Relaxed structures from a DFT study of these cases:
- HfCl4 adsorbed on a full inhibitor layer of diethyl disulfide (bound by Et2S2 → 2 C2H5S*; 2.7 per nm²) on bare W(110)
- the reaction HfCl4 → HfCl3* + Cl* at a full inhibitor layer of diethyl disulfide (bound by Et2S2 → 2 C2H5S*; 2.7 per nm²) on bare W(110)
- the reaction [C2H5S]* + HfCl4 → Cl* + [C2H5S]HfCl3 at a full inhibitor layer of diethyl disulfide (bound by Et2S2 → 2 C2H5S*; 2.7 per nm²) on bare W(110)
- HfCl4 adsorbed on a full inhibitor layer of diethyl disulfide (bound by Et2S2 → 2 C2H5S*; 2.7 per nm²), less one molecule per cell, on bare W(110)
- the reaction HfCl4 → HfCl3* + Cl* at a full inhibitor layer of diethyl disulfide (bound by Et2S2 → 2 C2H5S*; 2.7 per nm²), less one molecule per cell, on bare W(110)
- the reaction HfCl4 → HfCl4* (between the inhibitors) at a full inhibitor layer of diethyl disulfide (bound by Et2S2 → 2 C2H5S*; 2.7 per nm²), less one molecule per cell, on bare W(110)

They can include metastable forms and reference structures, such as a clean host or a free molecule. Learned potentials proposed many of the starting structures, and made any amorphous part.

A slab (C16Cl4H40HfS8W84), relaxed in r2SCAN+rVV10 with the first 42 atoms held:
153
Lattice="12.9382 0 0 -5.9863 11.47 0 0 0 30" pbc="T T F"
W 3.862 0.273 6
W 11.586 0.819 6
W 6.373 1.365 6
W 1.159 1.912 6
W 8.883 2.458 6
W 3.669 3.004 6
W -1.545 3.55 6
W 6.179 4.096 6
W 0.965 4.643 6
W 8.69 5.189 6
W 3.476 5.735 6
W -1.738 6.281 6
W 5.986 6.827 6
W 0.772 7.374 6
W 8.497 7.92 6
W 3.283 8.466 6
W -1.931 9.012 6
W 5.793 9.558 6
W 0.579 10.104 6
W -4.635 10.651 6
W 3.09 11.197 6
W 0 0 8.235
W 7.724 0.546 8.235
W 2.51 1.092 8.235
W 10.235 1.639 8.235
W 5.021 2.185 8.235
W -0.193 2.731 8.235
W 7.531 3.277 8.235
W 2.317 3.823 8.235
W 10.042 4.37 8.235
W 4.828 4.916 8.235
W -0.386 5.462 8.235
W 7.338 6.008 8.235
W 2.124 6.554 8.235
W -3.09 7.101 8.235
W 4.635 7.647 8.235
W -0.579 8.193 8.235
W 7.145 8.739 8.235
W 1.931 9.285 8.235
W -3.283 9.832 8.235
W 4.441 10.378 8.235
W -0.772 10.924 8.235
W 1.153 1.933 10.429
W 8.704 5.188 10.439
W 3.273 8.465 10.417
W 3.861 0.284 10.466
W 11.584 0.813 10.466
W 6.362 1.358 10.506
W 8.887 2.459 10.465
W 3.677 3.003 10.456
W -1.54 3.553 10.465
W 6.179 4.09 10.488
W 0.968 4.643 10.469
W 3.483 5.726 10.475
W -1.753 6.295 10.468
W 6 6.834 10.454
W 0.766 7.372 10.47
W 8.481 7.917 10.476
W -1.93 9.019 10.518
W 5.789 9.549 10.493
W 0.574 10.096 10.464
W -4.638 10.629 10.484
W 3.08 11.197 10.47
W 0.019 0.024 12.599
W 2.503 1.129 12.61
W 10.216 1.613 12.647
W -0.199 2.673 12.647
W -0.349 5.431 12.612
W 7.382 5.989 12.614
W 4.57 7.638 12.587
W 1.92 9.24 12.611
W 7.767 0.563 12.663
W 5.057 2.25 12.729
W 7.537 3.275 12.687
W 2.35 3.824 12.672
W 10.076 4.351 12.656
W 4.823 4.94 12.655
W 2.134 6.586 12.67
W -3.06 7.057 12.728
W -0.609 8.169 12.721
W -3.347 9.769 12.666
W 4.452 10.372 12.681
W 7.124 8.711 12.793
W -0.791 10.921 12.75
S 1.239 5.122 14.413
S 5.969 6.857 14.354
S 0.976 10.515 14.393
S -2.555 11.364 14.387
S 10.988 3.038 14.476
S 6.102 10.259 14.498
S 6.452 2.431 14.757
S -1.693 7.235 14.772
H 3.156 2.495 15.715
H 5.214 4.26 15.716
H 12.503 0.793 15.765
H 6.962 4.528 15.811
H -3.05 8.947 15.822
H 9.226 2.27 15.909
H -1.325 9.324 15.921
C 6.169 3.799 15.98
H 3.184 6.645 16.012
C 10.175 2.76 16.142
C -2.066 8.536 16.05
H 2.945 9.235 16.08
C 6.512 11.211 16.059
C 3.699 0.454 16.152
H 4.771 0.646 16.216
H 9.412 4.766 16.179
C 1.33 5.579 16.211
C 6.025 7.175 16.201
H 7.801 8.386 16.194
C 1.325 10.646 16.222
H 7.904 0.087 16.323
H 1.818 1.52 16.313
H 0.667 6.442 16.29
H 5.34 8.014 16.335
H -5.409 10.906 16.316
C 2.889 1.7 16.419
H 8.114 6.665 16.365
H 3.368 4.969 16.541
C 2.749 5.863 16.639
H 1.406 8.52 16.557
H 10.818 2.082 16.703
H 0.883 4.737 16.744
H 5.6 6.286 16.668
C 7.432 7.468 16.656
C 2.044 9.398 16.677
H 0.365 10.787 16.72
C 9.992 4.099 16.822
H -2.563 11.085 16.791
H 4.491 11.101 16.793
H -1.985 4.582 17.011
C 5.506 10.911 17.149
H 3.096 2.065 17.433
C 6.188 3.261 17.397
C -1.995 7.923 17.436
H -2.715 7.11 17.546
H 5.567 9.872 17.478
H 5.392 2.532 17.561
H 7.14 2.771 17.613
H -1.002 7.515 17.639
H 2.78 6.19 17.683
H 7.469 7.578 17.744
H 2.327 9.487 17.73
H 9.469 3.982 17.776
H 11.668 0.079 18.019
H 6.054 4.07 18.122
H -2.212 8.675 18.201
Cl 0.041 2.748 18.638
Cl -4.263 10.824 19.095
Hf 1.454 1.483 19.96
Cl 3.492 2.536 20.239
Cl 0.467 1.27 22.028

A slab (C16Cl4H40HfS8W84), relaxed in r2SCAN+rVV10 with the first 42 atoms held:
153
Lattice="12.9382 0 0 -5.9863 11.47 0 0 0 30" pbc="T T F"
W 3.862 0.273 6
W 11.586 0.819 6
W 6.373 1.365 6
W 1.159 1.912 6
W 8.883 2.458 6
W 3.669 3.004 6
W -1.545 3.55 6
W 6.179 4.096 6
W 0.965 4.643 6
W 8.69 5.189 6
W 3.476 5.735 6
W -1.738 6.281 6
W 5.986 6.827 6
W 0.772 7.374 6
W 8.497 7.92 6
W 3.283 8.466 6
W -1.931 9.012 6
W 5.793 9.558 6
W 0.579 10.104 6
W -4.635 10.651 6
W 3.09 11.197 6
W 0 0 8.235
W 7.724 0.546 8.235
W 2.51 1.092 8.235
W 10.235 1.639 8.235
W 5.021 2.185 8.235
W -0.193 2.731 8.235
W 7.531 3.277 8.235
W 2.317 3.823 8.235
W 10.042 4.37 8.235
W 4.828 4.916 8.235
W -0.386 5.462 8.235
W 7.338 6.008 8.235
W 2.124 6.554 8.235
W -3.09 7.101 8.235
W 4.635 7.647 8.235
W -0.579 8.193 8.235
W 7.145 8.739 8.235
W 1.931 9.285 8.235
W -3.283 9.832 8.235
W 4.441 10.378 8.235
W -0.772 10.924 8.235
W 1.153 1.933 10.428
W 8.703 5.189 10.436
W 3.275 8.467 10.417
W 3.86 0.286 10.465
W 11.584 0.812 10.463
W 6.36 1.358 10.508
W 8.886 2.458 10.465
W 3.671 3.007 10.465
W -1.54 3.554 10.461
W 6.178 4.09 10.489
W 0.967 4.643 10.474
W 3.484 5.728 10.474
W -1.751 6.293 10.469
W 5.999 6.834 10.454
W 0.766 7.371 10.471
W 8.481 7.917 10.475
W -1.929 9.02 10.517
W 5.788 9.548 10.495
W 0.575 10.097 10.465
W -4.639 10.629 10.484
W 3.081 11.196 10.475
W 0.015 0.02 12.593
W 2.504 1.131 12.609
W 10.221 1.613 12.64
W -0.193 2.675 12.632
W 10.076 4.355 12.644
W -0.348 5.43 12.629
W 7.382 5.991 12.614
W 4.571 7.642 12.591
W 1.921 9.235 12.611
W 7.774 0.566 12.67
W 5.059 2.25 12.736
W 7.535 3.275 12.69
W 2.35 3.823 12.682
W 4.825 4.942 12.652
W 2.133 6.577 12.656
W -3.062 7.061 12.723
W -0.614 8.168 12.717
W -3.348 9.776 12.666
W 4.454 10.375 12.685
W 7.125 8.711 12.794
W -0.791 10.922 12.755
S 5.973 6.852 14.356
S 0.973 10.518 14.388
S -2.553 11.361 14.387
S 11.003 3.045 14.458
S 1.219 5.165 14.461
S 6.139 10.244 14.524
S 6.446 2.44 14.763
S -1.704 7.234 14.766
H -0.348 0.822 15.719
H 9.231 2.19 15.836
H 3.528 2.5 15.811
H 5.173 4.232 15.766
H 6.916 4.545 15.817
H -3.093 8.919 15.805
H 3.42 6.584 15.859
H 0.966 7.033 15.92
H -1.383 9.338 15.906
H -5.039 11.095 15.873
C 6.148 3.795 15.998
C -2.102 8.531 16.038
H 3.309 11.101 16.039
C 6.823 11.249 15.957
H 1.96 1.774 16.114
C 10.155 2.713 16.095
H 9.337 4.691 16.079
C 1.369 6.036 16.11
C 3.612 0.381 16.191
C 6.074 7.158 16.203
H 7.916 8.259 16.179
H 2.968 9.383 16.217
C 1.215 10.647 16.219
H 8.133 6.521 16.295
H 4.684 0.356 16.389
C 3.01 1.749 16.411
H 5.45 8.04 16.359
H 6.894 0.194 16.473
C 2.666 10.38 16.548
C 2.798 6.061 16.588
C 7.506 7.352 16.628
H 10.808 2.051 16.666
H 3.192 5.048 16.711
H 5.602 6.295 16.672
H 0.537 9.921 16.674
C 9.898 4.046 16.762
H 0.699 5.495 16.782
H -2.87 11.067 16.765
H -2.108 4.569 16.99
C 6.275 10.82 17.301
C 6.221 3.242 17.408
C -2.018 7.92 17.423
H 5.196 10.958 17.357
H 3.081 2.02 17.469
H -2.715 7.088 17.53
H 6.501 9.775 17.512
H 5.452 2.487 17.581
H 7.193 2.778 17.595
H 2.874 6.576 17.55
H -1.015 7.536 17.627
H 2.822 10.461 17.628
H 9.309 3.931 17.678
H 7.579 7.427 17.717
H 6.082 4.039 18.146
H 6.731 11.425 18.091
H -2.258 8.662 18.192
Cl 0.171 3.033 18.272
Cl 9.805 1.614 19.555
Hf -1.421 3.119 19.945
Cl -2.213 5.268 20.218
Cl -0.384 2.492 21.902

A slab (C16H40S8W84), relaxed in r2SCAN+rVV10 with the first 42 atoms held:
148
Lattice="12.9382 0 0 -5.9863 11.47 0 0 0 25" pbc="T T F"
W 3.862 0.273 6
W 11.586 0.819 6
W 6.373 1.365 6
W 1.159 1.912 6
W 8.883 2.458 6
W 3.669 3.004 6
W -1.545 3.55 6
W 6.179 4.096 6
W 0.965 4.643 6
W 8.69 5.189 6
W 3.476 5.735 6
W -1.738 6.281 6
W 5.986 6.827 6
W 0.772 7.374 6
W 8.497 7.92 6
W 3.283 8.466 6
W -1.931 9.012 6
W 5.793 9.558 6
W 0.579 10.104 6
W -4.635 10.651 6
W 3.09 11.197 6
W 0 0 8.235
W 7.724 0.546 8.235
W 2.51 1.092 8.235
W 10.235 1.639 8.235
W 5.021 2.185 8.235
W -0.193 2.731 8.235
W 7.531 3.277 8.235
W 2.317 3.823 8.235
W 10.042 4.37 8.235
W 4.828 4.916 8.235
W -0.386 5.462 8.235
W 7.338 6.008 8.235
W 2.124 6.554 8.235
W -3.09 7.101 8.235
W 4.635 7.647 8.235
W -0.579 8.193 8.235
W 7.145 8.739 8.235
W 1.931 9.285 8.235
W -3.283 9.832 8.235
W 4.441 10.378 8.235
W -0.772 10.924 8.235
W 1.154 1.934 10.423
W 8.705 5.184 10.446
W 3.276 8.464 10.418
W 3.861 0.285 10.465
W 11.585 0.818 10.464
W 6.361 1.357 10.508
W 8.885 2.458 10.465
W 3.673 3.003 10.458
W -1.54 3.556 10.466
W 6.178 4.088 10.489
W 0.967 4.642 10.471
W 3.484 5.726 10.474
W -1.752 6.294 10.468
W 6.001 6.833 10.455
W 0.768 7.372 10.468
W 8.481 7.916 10.476
W -1.929 9.02 10.518
W 5.788 9.549 10.494
W 0.575 10.095 10.464
W -4.638 10.629 10.483
W 3.083 11.193 10.473
W 0.014 0.025 12.594
W 2.494 1.129 12.608
W 10.219 1.624 12.621
W 4.82 4.936 12.642
W -0.355 5.43 12.616
W 7.377 5.988 12.623
W 4.573 7.639 12.596
W 1.921 9.235 12.611
W 7.777 0.566 12.666
W 5.052 2.243 12.732
W -0.196 2.677 12.66
W 7.525 3.276 12.698
W 2.339 3.82 12.671
W 10.063 4.359 12.66
W 2.134 6.58 12.662
W -3.064 7.061 12.723
W -0.609 8.165 12.717
W -3.343 9.779 12.667
W 4.456 10.377 12.677
W 7.123 8.715 12.791
W -0.786 10.914 12.751
S 1.233 5.14 14.431
S 6.006 6.906 14.364
S 0.979 10.517 14.391
S -2.538 11.383 14.391
S 11.059 3.038 14.474
S 6.161 10.253 14.524
S 6.424 2.419 14.762
S -1.693 7.223 14.764
H 5.612 4.555 15.549
H -0.149 0.787 15.717
H 3.312 2.517 15.74
H -3.056 8.922 15.819
H 10.577 1.12 15.859
H 9.26 2.299 15.854
H 3.383 6.61 15.856
H -1.344 9.337 15.87
H -4.977 10.936 15.917
C 10.338 2.178 15.973
C -2.061 8.534 16.032
H 3.392 10.357 15.993
C 6.903 11.201 15.973
C 6.059 3.699 16.052
H 8.073 4.464 16.13
H 0.897 6.77 16.128
C 3.716 0.446 16.174
C 1.416 5.811 16.162
H 8.232 6.759 16.209
C 6.13 7.248 16.202
H 7.885 8.479 16.165
C 1.27 10.648 16.223
H 4.798 0.552 16.271
H 1.911 1.633 16.322
H 2.502 8.878 16.326
H 7.277 0.251 16.425
C 2.989 1.744 16.441
H 5.459 8.094 16.359
H 3.374 4.965 16.494
C 2.871 5.934 16.544
C 7.559 7.53 16.591
C 2.562 9.941 16.567
H 5.311 3.248 16.709
H 5.716 6.367 16.693
H 0.404 10.197 16.712
C 7.32 4.055 16.811
H 0.859 5.122 16.802
H -2.621 11.09 16.794
C 10.878 2.785 17.249
H -0.975 2.668 17.31
H 7.744 3.17 17.293
H 10.652 3.852 17.296
C 6.286 10.858 17.312
H 5.218 11.077 17.331
C -1.943 7.943 17.423
H 3.196 2.079 17.463
H -2.621 7.096 17.549
H 7.12 4.792 17.594
H 2.97 6.324 17.562
H -0.929 7.584 17.614
H 6.422 9.806 17.562
H 2.776 10.051 17.634
H 7.663 7.573 17.68
H 10.436 2.301 18.125
H 6.76 11.454 18.098
H -2.187 8.689 18.186

A slab (C16H40S8W84), relaxed in r2SCAN+rVV10 with the first 42 atoms held:
148
Lattice="12.9382 0 0 -5.9863 11.47 0 0 0 25" pbc="T T F"
W 3.862 0.273 6
W 11.586 0.819 6
W 6.373 1.365 6
W 1.159 1.912 6
W 8.883 2.458 6
W 3.669 3.004 6
W -1.545 3.55 6
W 6.179 4.096 6
W 0.965 4.643 6
W 8.69 5.189 6
W 3.476 5.735 6
W -1.738 6.281 6
W 5.986 6.827 6
W 0.772 7.374 6
W 8.497 7.92 6
W 3.283 8.466 6
W -1.931 9.012 6
W 5.793 9.558 6
W 0.579 10.104 6
W -4.635 10.651 6
W 3.09 11.197 6
W 0 0 8.235
W 7.724 0.546 8.235
W 2.51 1.092 8.235
W 10.235 1.639 8.235
W 5.021 2.185 8.235
W -0.193 2.731 8.235
W 7.531 3.277 8.235
W 2.317 3.823 8.235
W 10.042 4.37 8.235
W 4.828 4.916 8.235
W -0.386 5.462 8.235
W 7.338 6.008 8.235
W 2.124 6.554 8.235
W -3.09 7.101 8.235
W 4.635 7.647 8.235
W -0.579 8.193 8.235
W 7.145 8.739 8.235
W 1.931 9.285 8.235
W -3.283 9.832 8.235
W 4.441 10.378 8.235
W -0.772 10.924 8.235
W 1.153 1.933 10.428
W 8.703 5.188 10.44
W 3.272 8.466 10.418
W 3.863 0.283 10.467
W 11.585 0.813 10.465
W 6.362 1.358 10.506
W 8.887 2.46 10.465
W 3.677 3.003 10.456
W -1.54 3.554 10.464
W 6.179 4.09 10.489
W 0.968 4.643 10.469
W 3.483 5.726 10.475
W -1.754 6.295 10.467
W 5.999 6.833 10.453
W 0.766 7.372 10.47
W 8.481 7.917 10.477
W -1.929 9.019 10.518
W 5.788 9.548 10.493
W 0.574 10.096 10.464
W -4.638 10.629 10.484
W 3.081 11.196 10.472
W 0.018 0.022 12.596
W 2.5 1.13 12.609
W 10.216 1.613 12.645
W -0.199 2.673 12.645
W -0.35 5.431 12.611
W 7.383 5.99 12.615
W 4.57 7.641 12.589
W 1.92 9.24 12.614
W 7.767 0.562 12.663
W 5.055 2.251 12.73
W 7.536 3.273 12.688
W 2.349 3.824 12.671
W 10.074 4.351 12.657
W 4.823 4.942 12.655
W 2.134 6.588 12.67
W -3.06 7.058 12.729
W -0.609 8.17 12.718
W -3.346 9.774 12.667
W 4.453 10.374 12.682
W 7.125 8.71 12.792
W -0.791 10.921 12.754
S 1.237 5.121 14.412
S 5.961 6.845 14.353
S 0.985 10.516 14.403
S -2.562 11.368 14.388
S 10.997 3.036 14.474
S 6.115 10.249 14.505
S 6.453 2.421 14.758
S -1.686 7.241 14.772
H -0.375 0.803 15.724
H 5.223 4.255 15.72
H 3.351 2.525 15.778
H 6.971 4.516 15.816
H -3.054 8.951 15.801
H 9.261 2.223 15.916
H -1.331 9.336 15.923
C 6.176 3.79 15.982
H 3.171 6.658 16.018
C -2.072 8.544 16.043
C 6.633 11.224 16.02
H 1.855 1.685 16.148
C 10.199 2.734 16.145
H 2.996 9.254 16.052
C 3.614 0.425 16.179
H 9.402 4.725 16.18
C 1.331 5.567 16.215
C 6.025 7.158 16.201
H 7.813 8.35 16.196
C 1.396 10.684 16.215
H -5.256 10.956 16.168
H 7.992 0.116 16.276
H 4.692 0.501 16.333
H 0.66 6.424 16.304
H 8.111 6.625 16.333
H 5.354 8.007 16.343
C 2.914 1.745 16.406
H 3.378 4.977 16.52
C 2.749 5.863 16.636
C 7.44 7.429 16.647
H 1.466 8.561 16.586
H 10.861 2.068 16.7
H 0.896 4.717 16.746
H 5.591 6.274 16.667
C 2.114 9.435 16.672
H 0.456 10.851 16.742
C 9.986 4.066 16.829
H -2.778 11.081 16.78
H -2.003 4.567 17.029
H 4.709 11.081 16.984
C 5.762 10.899 17.213
C 6.193 3.247 17.397
C -2.018 7.934 17.43
H 3.005 2.037 17.457
H -2.721 7.104 17.524
H 5.869 9.857 17.517
H 5.391 2.524 17.556
H 7.141 2.748 17.61
H 2.785 6.174 17.685
H -1.02 7.548 17.655
H 7.491 7.518 17.737
H 2.428 9.538 17.715
H 9.451 3.939 17.775
H 12.021 0.058 18.067
H 6.068 4.056 18.125
H -2.268 8.679 18.192

A slab (C16Cl4H40HfS8W84), relaxed in r2SCAN+rVV10 with the first 42 atoms held:
153
Lattice="12.9382 0 0 -5.9863 11.47 0 0 0 30" pbc="T T F"
W 3.862 0.273 6
W 11.586 0.819 6
W 6.373 1.365 6
W 1.159 1.912 6
W 8.883 2.458 6
W 3.669 3.004 6
W -1.545 3.55 6
W 6.179 4.096 6
W 0.965 4.643 6
W 8.69 5.189 6
W 3.476 5.735 6
W -1.738 6.281 6
W 5.986 6.827 6
W 0.772 7.374 6
W 8.497 7.92 6
W 3.283 8.466 6
W -1.931 9.012 6
W 5.793 9.558 6
W 0.579 10.104 6
W -4.635 10.651 6
W 3.09 11.197 6
W 0 0 8.235
W 7.724 0.546 8.235
W 2.51 1.092 8.235
W 10.235 1.639 8.235
W 5.021 2.185 8.235
W -0.193 2.731 8.235
W 7.531 3.277 8.235
W 2.317 3.823 8.235
W 10.042 4.37 8.235
W 4.828 4.916 8.235
W -0.386 5.462 8.235
W 7.338 6.008 8.235
W 2.124 6.554 8.235
W -3.09 7.101 8.235
W 4.635 7.647 8.235
W -0.579 8.193 8.235
W 7.145 8.739 8.235
W 1.931 9.285 8.235
W -3.283 9.832 8.235
W 4.441 10.378 8.235
W -0.772 10.924 8.235
W 1.144 1.931 10.448
W 8.875 2.445 10.436
W 3.278 8.465 10.404
W 0.594 10.11 10.434
W 3.856 0.282 10.469
W 11.586 0.82 10.474
W 6.355 1.362 10.518
W 3.663 3.005 10.485
W -1.542 3.557 10.477
W 6.165 4.079 10.484
W 0.963 4.643 10.507
W 8.707 5.187 10.452
W 3.477 5.725 10.473
W -1.738 6.273 10.474
W 6 6.824 10.452
W 0.761 7.357 10.484
W 8.513 7.926 10.473
W -1.931 9.02 10.506
W 5.794 9.552 10.478
W -4.639 10.646 10.473
W 3.096 11.207 10.468
W 9.97 4.304 12.549
W 2.464 1.078 12.596
W 7.328 6.026 12.62
W 4.567 7.636 12.594
W -0.568 8.189 12.583
W 1.959 9.268 12.602
W 4.473 10.362 12.65
W -5.945 11.468 12.643
W 7.827 0.58 12.653
W 10.289 1.625 12.694
W -0.198 2.768 12.713
W 7.542 3.305 12.683
W 2.345 3.796 12.707
W 4.798 4.91 12.653
W 2.106 6.61 12.677
W 7.134 8.751 12.67
W -3.257 9.806 12.736
W -0.698 10.877 12.73
W 5.067 2.194 12.775
W -0.386 5.458 12.816
W -3.069 7.12 12.752
S 5.729 6.537 14.341
S 3.905 0.487 14.388
S 1.084 10.579 14.389
S 6.16 10.04 14.498
Cl -2.331 5.453 14.551
S -2.769 8.526 14.747
S 6.591 2.495 14.764
S 0.951 6.097 14.793
S 11.368 1.976 14.895
Cl 2.985 3.78 15.203
H 0.22 8.297 15.35
Hf 0.58 3.575 15.473
H 5.689 4.561 15.576
H 9.144 2.2 15.684
H 8.75 6.903 15.792
H 7.988 8.487 15.784
C 0.223 7.366 15.918
H -4.999 10.672 15.933
H 3.59 10.992 15.898
C -4.023 7.961 15.997
H 3.082 9.317 16.003
H 12.556 0.304 16.054
C 10.078 2.545 16.129
C 6.134 3.711 16.077
H 3.487 6.826 16.083
C 5.627 6.98 16.145
H -0.806 7.05 16.072
H 5.747 8.06 16.099
H -1.584 10.451 16.141
C 6.862 10.73 16.085
H 10.066 3.626 16.187
C 1.475 10.754 16.189
C -2.108 11.406 16.171
H 7.312 0.343 16.403
H 8.064 4.638 16.364
C 2.902 10.316 16.407
H -3.168 11.233 16.354
H 6.496 6.542 16.633
H 5.359 3.223 16.665
H 0.75 10.154 16.739
C 4.308 6.602 16.768
C 7.311 4.097 16.942
H 5.501 1.104 16.996
H 4.252 5.544 17.019
Cl 1.21 1.924 17.14
H 1.917 8.002 17.117
C 4.447 0.905 17.173
H 3.888 1.838 17.173
Cl -0.683 4.635 17.241
C 0.964 7.495 17.234
H 10.394 0.819 17.401
H 7.787 3.218 17.378
C -3.515 8.175 17.409
H 5.32 9.995 17.42
C 6.405 10.092 17.378
C 10.362 1.904 17.472
H 3.123 10.315 17.478
H -2.546 7.691 17.553
H 6.844 9.111 17.556
H -3.408 9.235 17.648
H 1.139 6.521 17.688
H 4.158 7.181 17.684
H 6.98 4.731 17.771
H 11.307 2.248 17.888
H 0.352 8.074 17.934
H 8.731 7.737 18.133
H 4.342 0.461 18.168
H 9.57 2.173 18.179
H 6.711 10.749 18.198

A slab (C16Cl4H40HfS8W84), relaxed in r2SCAN+rVV10 with the first 42 atoms held:
153
Lattice="12.9382 0 0 -5.9863 11.47 0 0 0 30" pbc="T T F"
W 3.862 0.273 6
W 11.586 0.819 6
W 6.373 1.365 6
W 1.159 1.912 6
W 8.883 2.458 6
W 3.669 3.004 6
W -1.545 3.55 6
W 6.179 4.096 6
W 0.965 4.643 6
W 8.69 5.189 6
W 3.476 5.735 6
W -1.738 6.281 6
W 5.986 6.827 6
W 0.772 7.374 6
W 8.497 7.92 6
W 3.283 8.466 6
W -1.931 9.012 6
W 5.793 9.558 6
W 0.579 10.104 6
W -4.635 10.651 6
W 3.09 11.197 6
W 0 0 8.235
W 7.724 0.546 8.235
W 2.51 1.092 8.235
W 10.235 1.639 8.235
W 5.021 2.185 8.235
W -0.193 2.731 8.235
W 7.531 3.277 8.235
W 2.317 3.823 8.235
W 10.042 4.37 8.235
W 4.828 4.916 8.235
W -0.386 5.462 8.235
W 7.338 6.008 8.235
W 2.124 6.554 8.235
W -3.09 7.101 8.235
W 4.635 7.647 8.235
W -0.579 8.193 8.235
W 7.145 8.739 8.235
W 1.931 9.285 8.235
W -3.283 9.832 8.235
W 4.441 10.378 8.235
W -0.772 10.924 8.235
W 1.139 1.933 10.446
W 8.875 2.444 10.436
W 3.284 8.464 10.408
W 0.598 10.109 10.432
W 3.855 0.282 10.466
W 11.584 0.82 10.473
W 6.353 1.359 10.515
W 3.662 3.005 10.481
W -1.543 3.558 10.476
W 6.166 4.08 10.48
W 0.963 4.645 10.505
W 8.706 5.188 10.451
W 3.477 5.728 10.474
W -1.737 6.274 10.476
W 5.999 6.823 10.458
W 0.764 7.356 10.485
W 8.516 7.928 10.475
W -1.93 9.022 10.51
W 5.796 9.553 10.477
W -4.637 10.648 10.473
W 3.095 11.206 10.469
W 9.963 4.3 12.545
W 2.446 1.097 12.584
W 7.323 6.029 12.626
W 4.584 7.627 12.615
W -0.564 8.189 12.582
W 1.965 9.264 12.601
W 4.477 10.362 12.649
W -5.953 11.469 12.643
W 7.825 0.572 12.671
W 10.289 1.623 12.7
W 5.05 2.187 12.749
W -0.205 2.769 12.713
W 7.543 3.287 12.661
W 2.343 3.798 12.706
W 4.795 4.893 12.652
W 2.109 6.609 12.678
W 7.15 8.761 12.655
W -0.675 10.871 12.723
W -0.384 5.459 12.819
W -3.075 7.12 12.755
W -3.236 9.832 12.76
S 3.821 0.34 14.361
S 5.701 6.458 14.359
S 1.09 10.55 14.403
Cl -2.322 5.452 14.537
S 6.138 10.005 14.495
S 6.605 2.436 14.726
S 0.956 6.087 14.796
S -2.795 8.495 14.757
S 11.311 2.018 14.919
Cl 2.998 3.764 15.202
H 0.219 8.286 15.352
Hf 0.58 3.564 15.472
H 9.081 2.233 15.702
H 7.338 4.5 15.666
H 8.737 6.87 15.812
H 7.951 8.443 15.767
H 5.591 4.29 15.871
C 0.223 7.355 15.921
H -5.019 10.681 15.903
H 3.622 10.967 15.918
H 12.526 0.308 16.018
C 6.558 3.811 15.993
C -4.055 7.935 16.001
H 3.1 9.294 15.986
C 10.01 2.596 16.145
H 3.477 6.788 16.114
H -0.805 7.038 16.074
H 5.789 7.945 16.146
C 6.842 10.737 16.06
H 9.984 3.68 16.191
C 5.622 6.87 16.172
H -1.681 10.405 16.199
C 1.504 10.741 16.198
C -2.173 11.379 16.168
H 7.355 0.332 16.41
C 2.926 10.286 16.41
H -3.231 11.265 16.397
H 6.472 6.385 16.653
H 5.519 1.034 16.837
C 4.291 6.538 16.798
H 0.773 10.152 16.755
H 3.985 1.912 16.936
C 4.46 0.94 17.051
Cl 1.213 1.918 17.145
H 4.2 5.483 17.052
H 1.916 7.992 17.12
Cl -0.693 4.629 17.228
C 0.963 7.486 17.237
C 6.786 3.349 17.42
C -3.565 8.18 17.414
H 5.313 10.044 17.429
C 6.399 10.107 17.362
H 10.217 0.884 17.458
C 10.306 1.969 17.493
H 7.549 2.571 17.476
H 6.812 9.113 17.524
H 3.143 10.259 17.482
H -2.589 7.716 17.575
H -3.481 9.245 17.638
H 1.137 6.512 17.692
H 4.162 7.123 17.713
H 11.308 2.219 17.839
H 5.877 2.967 17.88
H 0.35 8.065 17.936
H 7.14 4.188 18.026
H 4.339 0.629 18.093
H 8.68 7.741 18.138
H 9.6 2.348 18.238
H 6.744 10.75 18.177
